Relaxed structures from a DFT study of the 180° domain wall on (010) in polar orthorhombic (Pca21) Hf0.750Ce0.250O2

They can include metastable forms and reference structures, such as a clean host or a free molecule. Learned potentials proposed many of the starting structures, and made any amorphous part.

The alloy with the wall at one place (18 Ce, 54 Hf and 144 O atoms), relaxed in r2SCAN+rVV10:
216
Lattice="5.1711 5.3069 0 -5.1711 5.3069 0 -0.4808 -0.0871 46.2409" pbc="T T T"
O -1.285 1.508 0.164
O 1.337 6.511 0.172
O -3.766 6.578 0.173
O -1.2 6.801 0.19
Hf 0.024 2.855 1.113
Hf -2.481 5.153 1.148
Hf 2.58 5.181 1.172
Hf 0.095 8.117 1.176
O -1.605 3.475 2.238
O -4.025 4.365 2.322
O 1 4.422 2.33
O -1.435 9.014 2.368
O 0.704 1.792 2.685
O -1.725 6.107 2.741
O 3.167 6.206 2.776
O 0.732 7.177 2.814
Ce 2.434 2.64 3.808
Ce 4.978 5.311 3.82
Hf 2.458 7.953 3.802
Hf -0.062 5.463 3.867
O -1.371 4.143 4.893
O -1.503 1.566 5.137
O 1.21 4.031 5.123
O -3.967 6.513 5.142
O 1.188 6.496 5.141
O -1.273 6.857 5.123
O 1.214 9.076 5.143
O 3.793 4.141 5.404
Ce -0.031 2.65 6.426
Ce -2.563 5.313 6.427
Hf 2.476 5.49 6.377
Hf -0.042 7.922 6.404
O 4.135 6.108 7.546
O -0.765 6.193 7.488
O 1.689 7.223 7.458
O 1.673 1.793 7.605
O 1.449 4.451 7.916
O -1.265 3.68 7.964
O -3.805 4.426 8.034
O -1.067 8.764 8.051
Hf -2.833 2.836 9.11
Hf 2.436 2.873 9.077
Hf -0.18 5.172 9.09
Hf 4.945 5.162 9.097
O -1.51 1.524 10.136
O 1.083 6.521 10.081
O -1.525 6.785 10.088
O 1.052 1.188 10.172
O 1.102 3.874 10.411
O -1.48 4.133 10.442
O 3.667 4.177 10.455
O 1.09 9.145 10.489
Hf -0.162 2.526 11.42
Hf -2.757 5.488 11.421
Hf 2.365 5.515 11.436
Hf -0.235 7.788 11.439
O -1.075 6.102 12.478
O 1.465 1.797 12.609
O 3.921 6.343 12.616
O 1.351 7.071 12.562
O -3.433 4.471 13.039
O -0.976 8.784 13.013
O -0.759 3.54 13.072
O 1.734 4.548 13.057
Ce -2.538 2.697 14.102
Hf 2.518 2.802 14.118
Ce -5.19 5.25 14.125
Hf -0.024 5.251 14.097
O -1.176 6.862 15.044
O 1.123 3.778 15.283
O -3.729 6.559 15.341
O 1.305 6.395 15.363
O 3.678 4.102 15.51
O -1.332 4.27 15.497
O -1.231 1.468 15.586
O 1.183 9.135 15.592
Hf -0.101 7.784 16.527
Hf 0.09 2.693 16.625
Hf -2.724 5.289 16.63
Hf 2.582 5.416 16.686
O -1.359 6.385 17.696
O 1.462 4.093 17.795
O 1.068 1.387 17.876
O 1.266 6.913 17.877
O -0.88 8.946 18
O -1.085 3.454 18.062
O -3.469 4.293 18.197
O 3.634 6.151 18.255
Hf -5.089 5.168 19.179
Ce -0.002 5.259 19.22
Ce -2.56 7.894 19.198
Hf -2.552 2.537 19.257
O 1.221 3.731 20.497
O -1.424 4.09 20.523
O 3.877 4.21 20.458
O 1.226 8.94 20.481
O -3.968 6.342 20.581
O 1.289 6.396 20.591
O -1.292 6.744 20.576
O -1.427 1.508 20.779
Hf -2.794 5.073 21.727
Hf 2.566 5.177 21.736
Hf -0.083 8.035 21.747
Hf -0.169 2.751 21.758
O -4.389 4.456 22.844
O -1.668 8.814 22.784
O 0.977 4.298 22.892
O -1.732 3.479 22.985
O -1.915 6.165 23.171
O 0.518 1.712 23.335
O 0.805 7.114 23.295
O 3.231 6.032 23.451
Ce -2.845 7.874 24.349
Hf -0.189 0.044 24.43
Ce -0.239 5.33 24.393
Hf 2.432 7.721 24.488
O 1.056 9.067 25.448
O 3.695 4.124 25.527
O -1.596 3.956 25.622
O 1.028 3.801 25.666
O -4.153 6.4 25.826
O -1.494 6.668 25.842
O -1.5 1.381 25.86
O 1.148 6.492 25.876
Hf -2.913 5.056 26.836
Hf -0.198 8.061 26.831
Hf -0.303 2.72 26.894
Hf 2.408 5.101 26.879
O -4.6 4.485 27.895
O -1.865 8.727 27.866
O 0.813 4.259 28.039
O -1.925 3.434 28.066
O -2.184 6.071 28.394
O 0.564 7.161 28.488
O 0.295 1.742 28.553
O 3.049 5.994 28.576
Ce 2.158 2.547 29.492
Ce -0.406 5.3 29.503
Hf -0.321 0.046 29.61
Hf 2.287 7.698 29.618
O 0.986 9.16 30.541
O -1.694 3.915 30.736
O 3.513 4.134 30.655
O 0.9 3.791 30.836
O -1.648 1.361 31.011
O -4.313 6.409 31.05
O -1.722 6.54 30.96
O 1.023 6.452 30.958
Hf -2.958 5.051 31.991
Hf 2.207 5.111 32.039
Ce -0.357 7.983 32.047
Hf -0.416 2.714 32.051
O 2.952 3.393 32.997
O -2.214 3.292 33.079
O -4.666 4.531 33.148
O 0.431 4.462 33.168
O -2.063 5.964 33.629
O 0.242 1.796 33.734
O 2.958 5.928 33.766
O 0.459 7.109 33.813
Ce -3.015 7.746 34.729
Hf -0.395 0.075 34.753
Hf -0.383 5.373 34.788
Hf 2.234 7.737 34.752
O 0.802 3.825 35.848
O -1.703 4.013 35.787
O 0.953 9.084 35.808
O -1.575 9.293 35.794
O -1.644 1.427 36.088
O 0.879 6.498 36.098
O -4.315 6.392 36.178
O -1.651 6.568 36.268
Hf -3.004 5.031 37.142
Hf -0.345 8.047 37.132
Hf -0.428 2.719 37.173
Ce 2.217 5.152 37.239
O -2.163 3.334 38.249
O -4.822 4.482 38.184
O 0.451 4.312 38.26
O -2.073 8.547 38.281
O 0.578 7.086 38.722
O 0.32 1.831 38.85
O -2.426 5.952 38.893
O 3.035 5.99 39.041
Ce -0.461 5.377 39.833
Hf -3.058 7.738 39.84
Hf -0.358 0.043 39.895
Hf 2.241 7.699 39.974
O 0.858 9.061 40.835
O -1.684 3.859 40.947
O 0.96 3.75 41.014
O 3.5 4.053 40.968
O -4.344 6.479 41.195
O -1.726 6.793 41.221
O 0.919 6.52 41.346
O -1.698 1.324 41.418
Hf -0.383 2.732 42.298
Hf 2.172 5.052 42.281
Hf -0.417 8.044 42.255
Ce -2.997 5.134 42.362
O 0.306 4.528 43.308
O 0.343 9.703 43.258
O -2.12 3.26 43.45
O -2.17 8.681 43.416
O 0.538 1.806 43.867
O 2.726 5.971 44.031
O 0.301 7.202 44.027
O -2.155 6.019 44.113
Ce -0.499 0.048 44.979
Hf -0.375 5.414 45.009
Hf 2.114 7.722 45.009
Hf -2.965 7.732 45.072
O 0.856 3.807 46.021
O -1.689 4.072 46.048
O 0.901 9.053 46.098
O 3.386 3.963 46.162
